Relaxed structures from a DFT study of these cases:
- a 2-atom Ag cluster on Co(0001)
- a single Ag adatom on Co(0001)
- a 3-atom Ag cluster on Co(0001)
- a 4-atom Ag cluster on Co(0001)

They can include metastable forms and reference structures, such as a clean host or a free molecule. Learned potentials proposed many of the starting structures, and made any amorphous part.

A slab (Ag4Co64, net moment 111.9 μB), relaxed in RPBE with the first 32 atoms held:
68
Lattice="10.0624 0 0 5.0312 8.7143 0 0 0 25.014" pbc="T T F"
Co 0 0 2.042
Co 2.516 0 2.042
Co 5.031 0 2.042
Co 7.547 0 2.042
Co 1.258 2.179 2.042
Co 3.773 2.179 2.042
Co 6.289 2.179 2.042
Co 8.804 2.179 2.042
Co 2.516 4.357 2.042
Co 5.031 4.357 2.042
Co 7.547 4.357 2.042
Co 10.062 4.357 2.042
Co 3.773 6.536 2.042
Co 6.289 6.536 2.042
Co 8.804 6.536 2.042
Co 11.32 6.536 2.042
Co 2.516 1.452 4.087
Co 5.031 1.452 4.087
Co 7.547 1.452 4.087
Co 10.062 1.452 4.087
Co 3.773 3.631 4.087
Co 6.289 3.631 4.087
Co 8.804 3.631 4.087
Co 11.32 3.631 4.087
Co 5.031 5.81 4.087
Co 7.547 5.81 4.087
Co 10.062 5.81 4.087
Co 12.578 5.81 4.087
Co 6.289 7.988 4.087
Co 8.804 7.988 4.087
Co 11.32 7.988 4.087
Co 13.836 7.988 4.087
Co 2.513 0.009 6.167
Co 5.043 0.002 6.195
Co 7.537 0.002 6.195
Co 10.066 0.009 6.167
Co 3.776 2.178 6.188
Co 6.29 2.176 6.176
Co 8.803 2.178 6.188
Co 11.321 2.186 6.198
Co 2.516 4.352 6.184
Co 5.024 4.36 6.161
Co 7.555 4.36 6.161
Co 10.064 4.352 6.184
Co 3.775 6.535 6.153
Co 6.29 6.539 6.168
Co 8.804 6.536 6.153
Co 11.321 6.542 6.181
Co 6.289 3.663 8.093
Co 5.033 5.812 8.124
Co 7.545 5.812 8.125
Co 10.034 5.802 8.126
Co 12.607 5.803 8.128
Co 6.289 7.992 8.132
Co 8.775 7.978 8.11
Co 13.866 7.979 8.109
Co 2.518 1.45 8.163
Co 5.021 1.464 8.175
Co 7.558 1.462 8.174
Co 10.061 1.451 8.162
Co 3.783 3.631 8.158
Co 8.795 3.631 8.158
Co 11.32 3.649 8.18
Co 11.32 7.95 8.223
Ag 6.295 2.44 10.416
Ag 11.316 6.086 10.431
Ag 9.852 8.644 10.456
Ag 12.787 8.636 10.456

A slab (Ag4Co64, net moment 111.2 μB), relaxed in RPBE with the first 32 atoms held:
68
Lattice="10.0624 0 0 5.0312 8.7143 0 0 0 25.014" pbc="T T F"
Co 0 0 2.042
Co 2.516 0 2.042
Co 5.031 0 2.042
Co 7.547 0 2.042
Co 1.258 2.179 2.042
Co 3.773 2.179 2.042
Co 6.289 2.179 2.042
Co 8.804 2.179 2.042
Co 2.516 4.357 2.042
Co 5.031 4.357 2.042
Co 7.547 4.357 2.042
Co 10.062 4.357 2.042
Co 3.773 6.536 2.042
Co 6.289 6.536 2.042
Co 8.804 6.536 2.042
Co 11.32 6.536 2.042
Co 2.516 1.452 4.087
Co 5.031 1.452 4.087
Co 7.547 1.452 4.087
Co 10.062 1.452 4.087
Co 3.773 3.631 4.087
Co 6.289 3.631 4.087
Co 8.804 3.631 4.087
Co 11.32 3.631 4.087
Co 5.031 5.81 4.087
Co 7.547 5.81 4.087
Co 10.062 5.81 4.087
Co 12.578 5.81 4.087
Co 6.289 7.988 4.087
Co 8.804 7.988 4.087
Co 11.32 7.988 4.087
Co 13.836 7.988 4.087
Co 0.002 0.001 6.175
Co 2.515 0.001 6.175
Co 5.035 0.005 6.165
Co 7.544 0.005 6.165
Co 1.258 2.178 6.174
Co 3.775 2.18 6.184
Co 6.29 2.178 6.186
Co 8.804 2.18 6.185
Co 2.522 4.358 6.165
Co 5.031 4.358 6.186
Co 7.548 4.358 6.186
Co 10.057 4.359 6.165
Co 3.776 6.531 6.165
Co 6.29 6.535 6.185
Co 8.803 6.531 6.165
Co 11.321 6.536 6.174
Co 6.289 3.631 8.145
Co 11.32 3.655 8.114
Co 10.062 5.809 8.134
Co 12.579 5.809 8.134
Co 8.825 7.976 8.115
Co 11.32 7.989 8.134
Co 13.815 7.976 8.114
Co 5.026 1.444 8.155
Co 7.552 1.444 8.155
Co 2.526 1.459 8.159
Co 10.052 1.458 8.159
Co 3.764 3.631 8.155
Co 8.815 3.631 8.155
Co 5.027 5.819 8.154
Co 7.552 5.818 8.154
Co 6.29 7.977 8.159
Ag 11.316 2.412 10.44
Ag 7.749 8.604 10.442
Ag 14.893 8.599 10.441
Ag 1.257 0.73 12.714

A slab (Ag4Co64, net moment 111.1 μB), relaxed in RPBE with the first 32 atoms held:
68
Lattice="10.0624 0 0 5.0312 8.7143 0 0 0 25.014" pbc="T T F"
Co 0 0 2.042
Co 2.516 0 2.042
Co 5.031 0 2.042
Co 7.547 0 2.042
Co 1.258 2.179 2.042
Co 3.773 2.179 2.042
Co 6.289 2.179 2.042
Co 8.804 2.179 2.042
Co 2.516 4.357 2.042
Co 5.031 4.357 2.042
Co 7.547 4.357 2.042
Co 10.062 4.357 2.042
Co 3.773 6.536 2.042
Co 6.289 6.536 2.042
Co 8.804 6.536 2.042
Co 11.32 6.536 2.042
Co 2.516 1.452 4.087
Co 5.031 1.452 4.087
Co 7.547 1.452 4.087
Co 10.062 1.452 4.087
Co 3.773 3.631 4.087
Co 6.289 3.631 4.087
Co 8.804 3.631 4.087
Co 11.32 3.631 4.087
Co 5.031 5.81 4.087
Co 7.547 5.81 4.087
Co 10.062 5.81 4.087
Co 12.578 5.81 4.087
Co 6.289 7.988 4.087
Co 8.804 7.988 4.087
Co 11.32 7.988 4.087
Co 13.836 7.988 4.087
Co 5.032 0.001 6.184
Co 3.776 2.179 6.174
Co 6.288 2.179 6.174
Co 8.81 2.182 6.162
Co 11.316 2.182 6.162
Co 2.52 4.36 6.183
Co 5.032 4.357 6.187
Co 7.544 4.36 6.183
Co 10.063 4.352 6.162
Co 3.774 6.536 6.187
Co 6.29 6.536 6.187
Co 8.804 6.538 6.174
Co 11.322 6.538 6.174
Co 5.032 8.71 6.183
Co 7.548 8.713 6.174
Co 12.578 8.713 6.174
Co 2.497 1.463 8.12
Co 7.565 1.463 8.12
Co 10.062 1.455 8.136
Co 8.807 3.63 8.136
Co 11.318 3.63 8.136
Co 5.032 5.81 8.141
Co 10.062 5.788 8.12
Co 5.032 1.462 8.154
Co 3.768 3.621 8.155
Co 6.295 3.621 8.155
Co 7.558 5.81 8.155
Co 12.567 5.809 8.155
Co 6.295 7.998 8.155
Co 8.796 7.984 8.154
Co 11.328 7.983 8.154
Co 13.83 7.998 8.155
Ag 3.575 0.844 10.446
Ag 6.489 0.84 10.446
Ag 10.06 7.032 10.447
Ag 5.031 0 12.719

A slab (Ag4Co64, net moment 117.1 μB), relaxed in r2SCAN+rVV10 with the first 32 atoms held:
68
Lattice="9.8556 0 0 4.9278 8.5352 0 0 0 24.5" pbc="T T F"
Co 0 0 2
Co 2.464 0 2
Co 4.928 0 2
Co 7.392 0 2
Co 1.232 2.134 2
Co 3.695 2.134 2
Co 6.16 2.134 2
Co 8.623 2.134 2
Co 2.464 4.268 2
Co 4.928 4.268 2
Co 7.392 4.268 2
Co 9.855 4.268 2
Co 3.695 6.402 2
Co 6.16 6.402 2
Co 8.623 6.402 2
Co 11.087 6.402 2
Co 2.464 1.422 4.003
Co 4.928 1.422 4.003
Co 7.392 1.422 4.003
Co 9.855 1.422 4.003
Co 3.695 3.556 4.003
Co 6.16 3.556 4.003
Co 8.623 3.556 4.003
Co 11.087 3.556 4.003
Co 4.928 5.691 4.003
Co 7.392 5.691 4.003
Co 9.855 5.691 4.003
Co 12.32 5.691 4.003
Co 6.16 7.824 4.003
Co 8.623 7.824 4.003
Co 11.087 7.824 4.003
Co 13.552 7.824 4.003
Co 3.7 6.4 6.044
Co 8.62 6.4 6.044
Co 0.006 0.012 6.062
Co 2.458 0.012 6.063
Co 4.94 0 6.09
Co 7.38 0 6.09
Co 3.694 2.135 6.084
Co 6.16 2.129 6.066
Co 8.626 2.135 6.084
Co 11.088 2.141 6.103
Co 2.462 4.259 6.08
Co 4.916 4.272 6.055
Co 7.404 4.272 6.055
Co 9.858 4.259 6.08
Co 6.16 6.407 6.07
Co 11.088 6.407 6.078
Co 6.16 3.591 7.941
Co 2.469 1.42 8.028
Co 4.913 1.437 8.026
Co 7.408 1.436 8.026
Co 9.851 1.42 8.028
Co 3.71 3.556 8.025
Co 8.61 3.556 8.026
Co 11.088 3.578 8.047
Co 4.929 5.694 7.989
Co 7.391 5.694 7.989
Co 9.823 5.684 7.977
Co 12.352 5.684 7.978
Co 6.16 7.827 8.001
Co 8.596 7.813 7.96
Co 13.579 7.813 7.96
Co 11.088 7.793 8.099
Ag 6.163 2.381 10.19
Ag 11.086 6.018 10.205
Ag 9.651 8.484 10.239
Ag 12.524 8.482 10.239

A slab (Ag4Co64, net moment 117 μB), relaxed in r2SCAN+rVV10 with the first 32 atoms held:
68
Lattice="9.8556 0 0 4.9278 8.5352 0 0 0 24.5" pbc="T T F"
Co 0 0 2
Co 2.464 0 2
Co 4.928 0 2
Co 7.392 0 2
Co 1.232 2.134 2
Co 3.695 2.134 2
Co 6.16 2.134 2
Co 8.623 2.134 2
Co 2.464 4.268 2
Co 4.928 4.268 2
Co 7.392 4.268 2
Co 9.855 4.268 2
Co 3.695 6.402 2
Co 6.16 6.402 2
Co 8.623 6.402 2
Co 11.087 6.402 2
Co 2.464 1.422 4.003
Co 4.928 1.422 4.003
Co 7.392 1.422 4.003
Co 9.855 1.422 4.003
Co 3.695 3.556 4.003
Co 6.16 3.556 4.003
Co 8.623 3.556 4.003
Co 11.087 3.556 4.003
Co 4.928 5.691 4.003
Co 7.392 5.691 4.003
Co 9.855 5.691 4.003
Co 12.32 5.691 4.003
Co 6.16 7.824 4.003
Co 8.623 7.824 4.003
Co 11.087 7.824 4.003
Co 13.552 7.824 4.003
Co 0.004 0.003 6.069
Co 2.46 0.003 6.069
Co 4.934 0.006 6.061
Co 7.386 0.006 6.061
Co 1.232 2.13 6.068
Co 3.699 2.136 6.083
Co 6.16 2.134 6.088
Co 8.621 2.136 6.083
Co 2.472 4.27 6.061
Co 4.928 4.268 6.087
Co 7.392 4.268 6.088
Co 9.848 4.27 6.061
Co 3.698 6.394 6.061
Co 6.16 6.399 6.083
Co 8.622 6.394 6.061
Co 11.088 6.402 6.075
Co 2.479 1.432 8.017
Co 4.921 1.411 8.02
Co 7.399 1.411 8.02
Co 9.841 1.431 8.017
Co 3.683 3.557 8.02
Co 6.16 3.556 8.01
Co 8.637 3.557 8.02
Co 11.088 3.58 7.964
Co 4.922 5.702 8.02
Co 7.399 5.701 8.02
Co 9.855 5.69 8
Co 12.321 5.69 8
Co 6.16 7.807 8.018
Co 8.644 7.812 7.965
Co 11.088 7.826 8
Co 13.531 7.812 7.965
Ag 11.086 2.353 10.216
Ag 7.581 8.431 10.216
Ag 14.597 8.427 10.216
Ag 1.232 0.713 12.394
